Relaxed structures: I4/mmm In(110) on I4/mmm Sr4As2O(001)

2 cells of In(110) on 1 of Sr4As2O(001), with [001] along [010]; the film is strained by +3.5% and +2.5% in the plane and −4.6% along its normal. The learned potential PET-MAD placed the film on the substrate, for up to three pairs of terminations. DFT then relaxed up to 6 Å on each side of the interface, with the rest of the substrate held and the rest of the film rigid, and the same atoms of each slab alone.

The interface (As6In10O3Sr12), relaxed in r2SCAN+rVV10:
31
Lattice="4.8388 0 0 0 4.8388 0 0 0 48" pbc="T T F"
Sr 0.001 0.007 7.195
As 2.416 2.415 7.729
O 0 4.838 9.799
Sr 2.418 0 9.925
Sr 4.836 2.42 9.928
As 2.419 2.419 12.184
Sr 0 0 12.794
Sr 2.419 2.419 15.296
As 0 0 15.906
Sr 2.419 0 18.12
Sr 0 2.419 18.12
O 2.419 2.419 18.12
As 0 0 20.335
Sr 2.419 2.419 20.945
Sr 0 0 23.447
As 2.419 2.419 24.057
Sr 2.419 0.01 26.256
O 4.838 0.001 26.265
Sr 0 2.421 26.259
As 2.419 2.443 28.398
Sr 4.837 4.825 29.18
In 2.416 1.927 31.156
In 4.836 3.275 32.264
In 0 0.899 34.114
In 2.419 3.458 34.23
In 2.426 1.183 36.358
In 0.006 3.603 36.358
In 0.008 1.178 38.584
In 2.427 3.597 38.584
In 2.427 1.182 40.811
In 0.008 3.601 40.811

The strained slab of I4/mmm In(110) alone (In10), relaxed in r2SCAN+rVV10:
10
Lattice="4.8388 0 0 0 4.8388 0 0 0 22.4" pbc="T T F"
In 2.354 1.228 6.889
In 4.784 3.669 6.893
In 4.813 1.224 9.113
In 2.396 3.637 9.114
In 2.434 1.195 11.207
In 0.014 3.615 11.207
In 0.015 1.19 13.434
In 2.435 3.609 13.434
In 2.435 1.194 15.661
In 0.016 3.613 15.661
